Relaxed point defects in GeSi3 (P-4m2)

Each is one defect in a periodic cell, named by the atoms that it adds and removes. Nearby atoms may have rearranged, and its site needn't be the most stable one. Unless it was free, the lattice is the bulk crystal's, which may come from another functional.

One interstitial C atom (CGe12Si36, charge +2), loosely relaxed in r2SCAN:
49
Lattice="-3.8848 -7.7696 -5.4928 3.8848 -7.7696 5.4928 -7.7696 3.8848 5.4928" pbc="T T T"
C -3.877 -7.782 -4.311
Si -3.862 -6.031 -3.799
Si -1.87 -9.711 -2.581
Si -5.898 -5.833 -2.599
Si -1.848 -5.802 -2.586
Si -1.927 -11.72 -1.354
Si -5.857 -7.763 -1.277
Si -1.927 -7.752 -1.304
Si -5.836 -3.86 -1.329
Si -1.958 -3.825 -1.326
Ge 0.014 -11.89 0.045
Ge -3.869 -11.658 0.029
Ge 0.019 -7.779 0.057
Ge -7.81 -7.749 0.083
Ge -3.877 -7.738 0.053
Ge -7.779 -3.879 0.093
Ge -3.9 -3.877 0.08
Ge -0.01 -3.681 0.057
Si -0.031 -9.817 1.374
Si -3.837 -9.698 1.388
Si -0.051 -5.743 1.375
Si -7.779 -5.821 1.478
Si -3.896 -5.822 1.469
Si -7.761 -1.922 1.456
Si -3.884 -1.94 1.472
Si -0.008 -1.764 1.687
Si -5.785 -9.654 2.679
Si -1.931 -9.731 2.771
Si -5.836 -5.832 2.815
Si -1.942 -5.828 2.781
Si -5.832 -1.922 2.815
Si -2.023 -1.94 2.914
Si -5.608 -11.641 3.914
Si 1.722 -7.788 3.883
Si -5.819 -7.801 4.124
Si -1.923 -7.783 4.099
Si -5.831 -3.878 4.129
Si -5.832 0.036 4.142
Si -1.939 -3.918 4.151
Ge -3.868 -7.796 5.501
Ge 0 -7.798 5.535
Ge -3.893 -3.897 5.528
Si -3.869 -5.852 6.883
Si 0.059 -5.84 6.885
Si -3.886 -1.951 6.902
Si -5.844 -5.908 8.164
Si -1.901 -5.877 8.191
Si -5.87 -1.902 8.173
Ge -3.892 -3.839 10.276

One interstitial C atom (CGe12Si36), loosely relaxed in r2SCAN:
49
Lattice="-3.8848 -7.7696 -5.4928 3.8848 -7.7696 5.4928 -7.7696 3.8848 5.4928" pbc="T T T"
Si -3.935 -6.14 -3.938
C -2.605 -6.746 -2.841
Si -5.913 -5.872 -2.726
Si -2.177 -7.92 -1.545
Si -1.891 -11.813 -1.359
Si -5.855 -7.815 -1.396
Si -5.839 -3.908 -1.432
Si -1.92 -3.667 -1.39
Ge -0.124 -7.792 -0.165
Ge -3.939 -7.862 0.045
Ge -7.772 -3.866 0.016
Ge -3.888 -3.937 -0.038
Ge -0.036 -0.116 -0.043
Si -0.038 -9.755 1.291
Si -0.003 -5.881 1.306
Si -7.505 -1.83 1.253
Si -3.916 -9.792 1.419
Si -3.869 -5.878 1.37
Si -7.758 -5.823 1.408
Si -3.799 -1.986 1.357
Si 0.057 -2.024 1.41
Si -1.939 -9.745 2.703
Si -5.809 -5.844 2.732
Si -1.906 -5.827 2.675
Si -1.886 -1.977 2.73
Si -5.695 -1.934 2.728
Si -9.274 -1.499 2.661
Si -5.844 -9.749 2.757
Si -9.678 -6.001 2.769
Si -1.876 -7.767 3.984
Si 1.934 -7.79 4.032
Si -5.843 -3.889 4.048
Si -5.839 -11.665 4.107
Si -5.814 -7.8 4.082
Si -1.924 -3.912 4.054
Si -5.803 0.004 4.059
Ge -3.797 -7.678 5.373
Ge 0.012 -7.809 5.457
Ge -3.885 -3.865 5.451
Ge 0.007 -3.941 5.483
Ge -7.733 -0.02 5.462
Ge -3.895 0.004 5.501
Ge -7.691 -7.962 5.595
Si -3.869 -5.798 6.849
Si -0.038 -5.876 6.868
Si -3.887 -1.947 6.879
Si -5.853 -5.748 8.13
Si -1.952 -5.823 8.227
Si -5.84 -1.996 8.194

One interstitial C atom (CGe12Si36, charge -2), loosely relaxed in r2SCAN:
49
Lattice="-3.8848 -7.7696 -5.4928 3.8848 -7.7696 5.4928 -7.7696 3.8848 5.4928" pbc="T T T"
Si -5.768 -5.847 -2.819
C -2.018 -7.782 -2.485
Si -1.944 -11.394 -1.493
Si -5.734 -7.799 -1.471
Si -1.931 -4.354 -1.469
Si -5.778 -3.921 -1.469
Si -1.954 -7.131 -0.802
Ge -7.728 -3.92 -0.104
Ge -3.864 -11.632 -0.038
Ge -3.842 -3.982 -0.042
Ge -3.975 -7.781 0.197
Ge 0.069 -7.744 0.222
Si -0.056 -13.589 1.189
Si -0.054 -2.04 1.228
Si -7.721 -1.936 1.231
Si -7.76 -5.864 1.287
Si -3.855 -1.99 1.324
Si -3.907 -9.773 1.455
Si 0.079 -9.767 1.459
Si -3.966 -5.8 1.498
Si 0.079 -5.75 1.481
Si -9.735 -2.203 2.362
Si -9.754 -5.628 2.502
Si -1.912 -9.731 2.73
Si -1.927 -5.793 2.735
Si -5.833 -1.959 2.66
Si -1.905 -1.978 2.684
Si 1.984 -9.87 2.839
Si -5.86 -9.729 2.754
Si -5.914 -5.781 2.772
Si -5.849 -7.753 4.048
Si -1.914 -7.754 4.026
Si 1.934 -7.776 3.955
Si -5.802 -0.02 3.99
Si -5.852 -11.684 4.053
Si -1.963 -3.871 4.087
Si -5.92 -3.846 4.102
Ge 0.033 -7.786 5.438
Ge 3.817 -7.832 5.4
Ge -7.807 -7.687 5.418
Ge -3.865 -7.735 5.405
Ge -7.767 -0.11 5.373
Ge -3.829 -0.029 5.381
Ge -3.937 -3.889 5.482
Si 0.041 -5.838 6.83
Si -3.917 -5.843 6.874
Si -3.897 -1.924 6.86
Si -1.927 -5.832 8.162
Si -5.786 -1.787 8.291

One interstitial C atom (CGe12Si36, charge -1, atomic moments summing to 0.4 μB), loosely relaxed in r2SCAN:
49
Lattice="-3.8848 -7.7696 -5.4928 3.8848 -7.7696 5.4928 -7.7696 3.8848 5.4928" pbc="T T T"
Si -5.787 -5.84 -2.813
C -1.971 -7.83 -2.52
Si -1.94 -11.432 -1.487
Si -5.748 -7.794 -1.48
Si -1.938 -4.227 -1.504
Si -5.789 -3.914 -1.461
Si -1.937 -7.341 -0.812
Ge -7.738 -3.907 -0.096
Ge -3.862 -11.618 -0.034
Ge -3.848 -3.953 -0.043
Ge -4.006 -7.754 0.197
Ge 0.119 -7.722 0.228
Si -0.057 -13.579 1.223
Si -0.06 -2.031 1.232
Si -7.751 -5.867 1.271
Si -3.859 -1.979 1.336
Si -7.729 -1.935 1.257
Si 0.048 -9.757 1.44
Si -3.905 -9.753 1.457
Si -3.961 -5.774 1.498
Si 0.066 -5.738 1.486
Si -9.736 -2.22 2.414
Si -9.746 -5.678 2.47
Si -5.86 -9.728 2.749
Si -1.919 -9.722 2.736
Si -1.933 -5.792 2.743
Si -5.833 -1.957 2.665
Si -1.909 -1.975 2.686
Si -5.916 -5.786 2.766
Si -5.847 -11.682 4.049
Si -5.844 -7.756 4.047
Si -1.916 -7.754 4.034
Si 1.937 -7.785 3.996
Si -5.806 -0.022 3.995
Si -1.954 -3.869 4.09
Si -5.902 -3.849 4.089
Ge 0.022 -7.779 5.449
Ge -7.799 -7.694 5.418
Ge -3.868 -7.746 5.408
Ge -7.774 -0.098 5.372
Ge -3.834 -0.033 5.38
Ge -3.929 -3.884 5.476
Si 0.03 -5.824 6.834
Si -3.902 -5.845 6.856
Si -3.892 -1.927 6.854
Si -1.932 -5.835 8.168
Si -5.799 -5.962 8.271
Si -5.784 -1.82 8.279
Ge -3.933 -3.925 10.907

One interstitial C atom (CGe12Si36, charge +1, atomic moments summing to 0.5 μB), loosely relaxed in r2SCAN:
49
Lattice="-3.8848 -7.7696 -5.4928 3.8848 -7.7696 5.4928 -7.7696 3.8848 5.4928" pbc="T T T"
Si -3.933 -6.115 -3.965
C -2.648 -6.656 -2.754
Si -5.911 -5.887 -2.723
Si -2.174 -7.908 -1.505
Si -1.888 -11.777 -1.357
Si -5.875 -7.829 -1.4
Si -5.826 -3.914 -1.446
Si -1.912 -3.656 -1.358
Ge -3.975 -7.857 0.046
Ge -7.768 -3.91 -0.019
Ge -3.893 -3.946 -0.034
Si -7.508 -1.875 1.212
Si -0.031 -9.738 1.312
Si -0.003 -5.882 1.327
Si -3.817 -1.989 1.349
Si -3.905 -9.794 1.406
Si -3.872 -5.88 1.376
Si -7.754 -5.843 1.399
Si 0.041 -2.027 1.41
Si -5.841 -9.747 2.74
Si -1.939 -9.744 2.704
Si -9.685 -5.974 2.747
Si -5.814 -5.853 2.731
Si -1.913 -5.834 2.685
Si -1.908 -1.986 2.728
Si -5.717 -1.946 2.727
Si -9.233 -1.446 2.65
Si -1.881 -7.775 3.993
Si -5.844 -3.899 4.043
Si -5.827 -11.673 4.075
Si -5.813 -7.808 4.074
Si 1.945 -7.766 4.052
Si -1.933 -3.917 4.057
Si -5.806 -0.003 4.051
Ge -7.875 -3.896 5.342
Ge -3.809 -7.689 5.371
Ge -7.773 3.753 5.447
Ge 0.011 -7.813 5.455
Ge -3.89 -3.879 5.453
Ge 0.006 -3.943 5.475
Ge -7.718 -0.034 5.473
Ge -3.909 -0.017 5.498
Ge -7.681 -7.926 5.593
Si -3.864 -5.812 6.849
Si -0.024 -5.88 6.856
Si -3.888 -1.961 6.876
Si -5.837 -5.738 8.143
Si -1.942 -5.837 8.214
Si -5.832 -1.977 8.199
